Relaxed surfaces of CsSbAsS4 (P-1)

Miller indices refer to the conventional cell with roughly a = 6.3 Å, b = 6.6 Å, c = 9.6 Å, alpha = 80.5°, beta = 88.6°, gamma = 75.5°. A slab's termination, or an adsorbate's site, needn't be the most stable one. Unless it was free, the lattice is the bulk crystal's, which may come from another functional.

A (011) slab (6 As, 6 Cs, 24 S and 6 Sb atoms), relaxed in r2SCAN+rVV10:
42
Lattice="6.4455 0 0 1.451 10.4955 0 0 0 30.8863" pbc="T T F"
Cs 2.808 2.791 8.158
S 2.89 6.401 8.379
S 4.176 9.756 8.44
As 5.036 6.778 8.667
S 6.038 1.112 8.828
Sb 1.887 9.041 8.768
S 5.885 4.586 8.979
S 5.102 3.774 10.743
S 5.283 7.308 10.873
As 6.051 1.611 10.993
Sb 4.544 9.722 11.043
S 2.16 9.05 11.232
Cs 1.739 5.566 11.421
S 1.765 2.082 11.451
S 4.409 9.135 13.808
Cs 4.534 5.577 13.903
S 4.168 2.055 14.004
Sb 1.797 1.574 14.23
As 6.546 9.662 14.218
S 1.172 4.034 14.451
S 1.043 7.473 14.554
S 6.736 6.65 16.332
S 6.607 10.089 16.435
Sb 4.532 2.054 16.656
As 1.234 4.462 16.668
S 2.16 1.573 16.882
Cs 3.245 8.547 16.983
S 3.37 4.988 17.078
S 4.563 1.546 19.435
Cs 6.04 8.558 19.466
S 5.619 5.074 19.654
Sb 3.236 4.401 19.843
As 6.722 2.017 19.893
S 2.496 6.816 20.013
S 2.677 10.349 20.144
S 1.894 9.538 21.908
S 6.736 2.516 22.059
Sb 5.892 5.083 22.118
As 2.744 7.345 22.219
S 3.604 4.367 22.446
S 4.889 7.723 22.507
Cs 3.52 0.837 22.728

A (10-1) slab (4 As, 4 Cs, 16 S and 4 Sb atoms), relaxed in r2SCAN+rVV10:
28
Lattice="6.4724 0 0 3.0925 11.121 0 0 0 25.7748" pbc="T T F"
Cs 1.246 0.804 8.275
S 3.167 7.358 8.682
As 4.04 4.266 9.164
S 4.42 1.933 9.372
Sb 7.373 6.442 9.461
S 6.07 9.2 9.474
S 1.883 4.063 9.793
S 9.225 10.305 10.827
S 5.101 5.115 10.905
Sb 3.801 7.986 10.944
S 3.458 1.21 11.09
As 7.035 9.985 11.314
S 7.933 7.094 11.738
Cs 6.593 2.281 12.304
Cs 2.978 4.45 13.471
S 4.731 10.758 14.037
As 5.628 7.867 14.461
S 6.113 5.521 14.684
Sb 8.863 9.866 14.831
S 4.47 1.616 14.87
S 3.439 7.547 14.948
S 1.215 2.669 15.982
Sb 2.198 0.289 16.314
S 6.594 8.652 16.301
S 5.152 4.799 16.403
As 5.531 2.466 16.611
S 3.024 10.494 17.093
Cs 1.853 5.927 17.5

A (210) slab (8 As, 8 Cs, 32 S and 8 Sb atoms), relaxed in r2SCAN+rVV10:
56
Lattice="9.5049 0 0 -2.0304 12.8403 0 0 0 27.3694" pbc="T T F"
S 5.788 7.017 7.362
As 4.85 9.099 7.385
Cs 8.548 0.406 8.121
S 2.862 4.859 8.619
S 3.047 8.545 8.562
S -1.602 10.251 8.623
Cs -0.252 6.937 8.776
S 2.33 1.009 8.993
Sb 4.191 2.798 9.161
S 5.933 10.012 9.194
Sb 4.53 6.497 9.413
S 6.541 4.565 9.563
As 1.592 12.029 9.585
S 5.66 0.218 10.036
S 3.861 2.976 11.573
S 0.46 4.815 11.637
S 1.127 11.613 11.717
As 6.374 4.56 11.796
S 1.368 8.014 11.88
Cs 7.749 9.545 12.031
Sb 3.296 9.66 12.106
Cs 0.901 1.254 12.199
S 7.306 2.546 12.246
As 2.344 6.022 12.344
Sb 5.36 0.944 12.396
S 8.285 5.826 12.358
S 5.474 12.02 12.793
S 4.879 7.756 12.905
S 2.809 10.138 14.464
S 2.214 5.874 14.576
Sb 4.358 4.111 14.973
As 5.343 11.872 15.026
S -0.597 12.069 15.011
S 2.412 2.508 15.124
Cs 8.817 3.8 15.17
Sb 4.392 8.234 15.264
Cs -0.061 8.349 15.338
S 6.32 9.88 15.489
As 3.345 0.494 15.574
S 9.258 0.239 15.733
S 6.561 6.282 15.652
S 5.858 2.078 15.797
S 4.058 4.836 17.334
S 3.177 0.489 17.806
As 6.096 5.865 17.785
Sb 3.158 11.398 17.957
Sb 5.527 2.256 18.208
S 1.754 7.883 18.175
S 7.388 4.045 18.376
Cs -1.565 10.958 18.593
S -0.215 7.643 18.746
S 6.856 0.195 18.751
S 4.641 9.349 18.807
Cs 1.17 4.648 19.248
As 2.838 8.796 19.984
S 1.9 10.878 20.007

A (1-10) slab (6 As, 6 Cs, 24 S and 6 Sb atoms), relaxed in r2SCAN+rVV10 with the first 18 atoms held:
42
Lattice="9.5049 0 0 -1.1218 10.1111 0 0 0 30.6576" pbc="T T F"
S 1.041 7.908 12.914
S 6.139 3.791 12.957
S 1.336 1.153 13.75
S 5.311 7.147 13.793
S 4.791 0.113 13.893
As 5.157 5.054 14.567
S 8.814 5.016 14.715
Cs 7.677 1.622 15.231
Sb 3.206 8.286 15.286
Sb 3.218 1.676 15.372
Cs 8.252 8.341 15.427
S 7.115 4.946 15.943
As 1.267 4.908 16.09
S 1.633 9.849 16.765
S 1.113 2.815 16.864
S 5.088 8.81 16.907
S 5.382 2.055 17.744
S 0.285 6.171 17.7
As 2.882 4.749 8.596
S 2.284 2.8 9.36
S 1.447 6.236 9.672
S 4.752 4.949 9.978
S -0.86 10.093 10.862
Cs 7.519 6.916 11.147
Cs 9.092 3.245 11.359
Sb 3.968 3.188 11.528
Sb 2.912 6.877 11.574
S 6.966 10.09 12.045
As 1.093 10.087 12.056
S 2.518 4.755 12.819
S 3.905 5.207 17.838
As 4.209 9.987 18.601
S 7.84 9.984 18.612
Sb 3.512 3.086 19.083
Sb 2.456 6.775 19.129
Cs 6.837 6.717 19.299
Cs 8.41 3.046 19.51
S 6.162 9.981 19.796
S 1.672 5.013 20.679
S 4.977 3.726 20.985
S 4.14 7.163 21.297
As 3.542 5.213 22.062

A (100) slab (8 As, 8 Cs, 32 S and 8 Sb atoms), relaxed in r2SCAN+rVV10:
56
Lattice="9.5049 0 0 -2.1015 12.773 0 0 0 29.8958" pbc="T T F"
S -0.929 8.629 8.275
As 1.053 9.175 9.209
S 6.976 9.248 9.398
As 2.788 2.937 9.594
S 1.367 4.727 9.786
S 0.3 11.19 9.854
Cs 6.55 12.562 10.113
Cs 7.473 6.138 10.329
S 4.726 3.811 10.509
S 3.787 10.405 10.715
Sb 2.223 12.446 10.836
Sb 2.909 6.415 10.863
S 0.999 7.989 11.238
S 2.159 1.646 11.27
S 6.513 1.601 12.468
S 5.352 7.986 12.454
Cs -1.259 10.012 12.828
Sb 4.364 3.33 12.916
Cs -0.109 3.614 12.986
Sb 3.358 9.841 13.031
S 2.735 5.479 13.1
S 1.733 11.945 13.158
S 6.234 4.836 13.634
S 5.238 11.253 13.907
As 5.205 6.772 14.303
As 6.369 0.463 14.39
S 0.478 0.574 14.435
S -0.691 6.896 14.371
S 8.308 1.201 15.525
S 7.139 7.523 15.461
As 1.248 7.634 15.506
As 2.412 1.325 15.593
S 0.278 9.617 15.989
S 1.383 3.261 16.262
S 3.782 8.925 16.738
S 4.882 2.618 16.796
Cs 7.726 4.483 16.91
Sb 2.158 11.029 16.865
Sb 3.253 4.767 16.98
Cs 6.774 10.858 17.068
S 2.265 0.111 17.442
S 1.104 6.497 17.428
S 5.458 6.451 18.626
S 6.618 0.108 18.658
Sb 4.708 1.683 19.033
Sb 3.292 8.424 19.06
S 1.729 10.465 19.18
S 2.891 4.286 19.387
Cs 0.144 1.96 19.567
Cs -1.035 8.309 19.782
S 5.215 9.681 20.042
S 6.25 3.37 20.11
As 4.829 5.16 20.301
S -1.46 11.622 20.498
As 4.463 11.695 20.686
S 6.444 12.242 21.62
